Relaxed point defects in BiMgO3 (R3)

Each is one defect in a periodic cell, named by the atoms that it adds and removes. Nearby atoms may have rearranged, and its site needn't be the most stable one. Unless it was free, the lattice is the bulk crystal's, which may come from another functional.

One interstitial H atom (Bi4HMg4O12, net moment 1 μB), relaxed in r2SCAN with the lattice free:
21
Lattice="-2.7683 -4.8396 -0.0617 -5.5747 0.0219 0.014 -0.0009 6.3305 -9.5052" pbc="T T T"
Bi -5.495 6.127 -9.47
O -5.098 1.514 -8.818
O -1.765 3.493 -8.787
O -4.302 4.412 -8.807
Mg -5.581 3.195 -7.778
Mg -2.818 4.714 -7.373
O -3.588 -0.143 -6.571
O -6.506 1.706 -6.473
O -3.906 3.072 -6.429
Bi -2.798 1.508 -5.539
Bi -5.572 3.105 -4.68
O -4.988 -1.871 -4.112
O -1.835 0.241 -4.089
O -4.352 1.273 -4.041
Mg -5.585 -0.12 -3.148
Mg -2.779 1.503 -2.572
O -3.656 -3.62 -1.835
O -6.241 -1.558 -1.717
O -3.896 0.018 -1.569
Bi -2.751 -1.914 -0.957
H -5.542 -4.438 -0.091

One interstitial H atom (Bi12HMg12O36, charge +1), loosely relaxed in r2SCAN:
61
Lattice="5.5425 -6.3999 -4.7378 -2.7712 7.9999 -4.7378 5.5425 6.3999 4.7378" pbc="T T T"
O 4.455 -1.554 -6.554
O 4.621 1.78 -6.538
O 1.729 3.16 -6.55
O 4.799 4.74 -6.497
Bi 2.768 1.623 -5.551
Bi 0.044 6.427 -5.615
Bi 5.603 6.426 -5.504
Bi 5.606 -6.169 -4.664
Bi 2.758 -1.556 -4.659
Bi 0.026 3.228 -4.729
Bi 5.534 3.21 -4.723
Bi 2.799 8.018 -4.699
O 4.039 -3.41 -4.098
O 6.114 -1.636 -4.107
O 3.755 0.438 -4.062
O 1.204 1.387 -4.069
O 3.318 3.116 -4.085
O 0.346 7.834 -4.062
O 6.793 1.397 -4.028
O 6.507 5.148 -4.016
O 0.946 5.275 -4.048
O 4.029 6.238 -4.04
O 6.21 7.89 -4.046
Mg 5.547 0.052 -3.16
Mg 2.785 4.85 -3.171
Mg 0.012 9.632 -3.157
Mg 5.589 9.626 -3.181
Mg 8.275 4.732 -3.063
Mg 5.588 -3.134 -2.593
Mg 2.769 1.649 -2.588
Mg 8.325 1.582 -2.517
Mg 5.565 6.419 -2.532
Mg 0.12 6.461 -2.486
O 4.821 11.129 -1.86
O 4.689 -1.396 -1.791
O 1.699 -0.043 -1.796
O 4.765 1.504 -1.778
O 1.857 3.427 -1.813
O 4.465 4.741 -1.758
O 1.724 9.514 -1.757
O 7.218 -0.036 -1.665
O 7.466 3.372 -1.717
O 2.042 6.315 -1.74
O 7.531 6.28 -1.722
O 4.681 8.197 -1.724
Bi 5.567 3.2 -0.829
Bi 0.002 3.325 -0.842
Bi 2.814 8.006 -0.75
H 3.061 12.185 -0.381
Bi 2.804 4.787 0.032
O 3.732 12.298 0.334
O 6.569 1.947 0.64
O 1.04 2.133 0.648
O 4.041 2.919 0.662
O 6.109 4.653 0.67
O 3.753 6.741 0.741
O 3.41 9.425 0.746
Mg 5.563 6.392 1.599
Mg 5.57 3.148 2.103
O 4.735 4.92 3.053
O 4.808 7.877 3.068

One interstitial H atom (Bi12HMg12O36, charge -1), loosely relaxed in r2SCAN:
61
Lattice="5.5425 -6.3999 -4.7378 -2.7712 7.9999 -4.7378 5.5425 6.3999 4.7378" pbc="T T T"
O 4.435 -1.638 -6.489
O 4.933 1.807 -6.508
O 4.711 4.711 -6.503
O 1.541 3.491 -6.352
Bi 2.713 1.426 -5.913
Bi -0.038 6.388 -5.538
Bi 5.542 6.358 -5.498
H 2.655 3.688 -4.973
Bi 5.503 3.033 -4.772
Bi 2.736 -1.552 -4.662
Bi 0.098 3.18 -4.646
O 3.779 0.514 -4.153
O 3.149 3.325 -4.196
O 3.969 -3.478 -4.115
O 6.054 -1.719 -4.072
O 1.215 1.321 -4.122
O 6.802 1.318 -4.052
O 6.485 5.094 -4.102
O 0.546 7.904 -4.141
O 6.503 -4.4 -4.049
O 0.993 5.27 -4.019
O -1.589 6.203 -3.995
O 3.983 6.221 -4
O 6.169 7.824 -3.969
Mg 5.491 0.023 -3.202
Mg -0.005 9.597 -3.156
Mg 8.271 4.737 -3.137
Mg 5.54 9.635 -3.09
Mg 2.755 4.915 -3.037
Mg 2.711 1.59 -2.721
Mg 5.476 -3.138 -2.6
Mg 8.316 1.553 -2.554
Mg 0.039 6.447 -2.56
Mg 5.519 6.31 -2.532
O 4.722 1.555 -1.852
O 4.587 -1.382 -1.81
O 1.683 -0.088 -1.838
O 1.842 3.377 -1.782
O 7.238 -0.098 -1.74
O 7.442 3.231 -1.692
O 4.4 4.715 -1.711
O 7.342 5.877 -1.699
O 2.011 6.316 -1.721
O 4.706 8.175 -1.703
O 1.715 9.586 -1.684
O 4.642 11.135 -1.738
Bi -0.033 3.216 -0.818
Bi 5.554 3.181 -0.801
Bi 2.819 8.025 -0.774
Bi 5.522 -0.005 -0.017
Bi 2.762 4.784 0.087
O 6.495 1.936 0.723
O 3.993 2.937 0.683
O 6.083 4.628 0.691
O 3.757 6.736 0.678
O 3.339 9.425 0.729
Mg 5.549 6.403 1.54
Mg 5.513 3.205 2.183
O 4.762 7.894 2.937
O 4.612 4.978 2.964
Bi 5.538 6.424 4.703
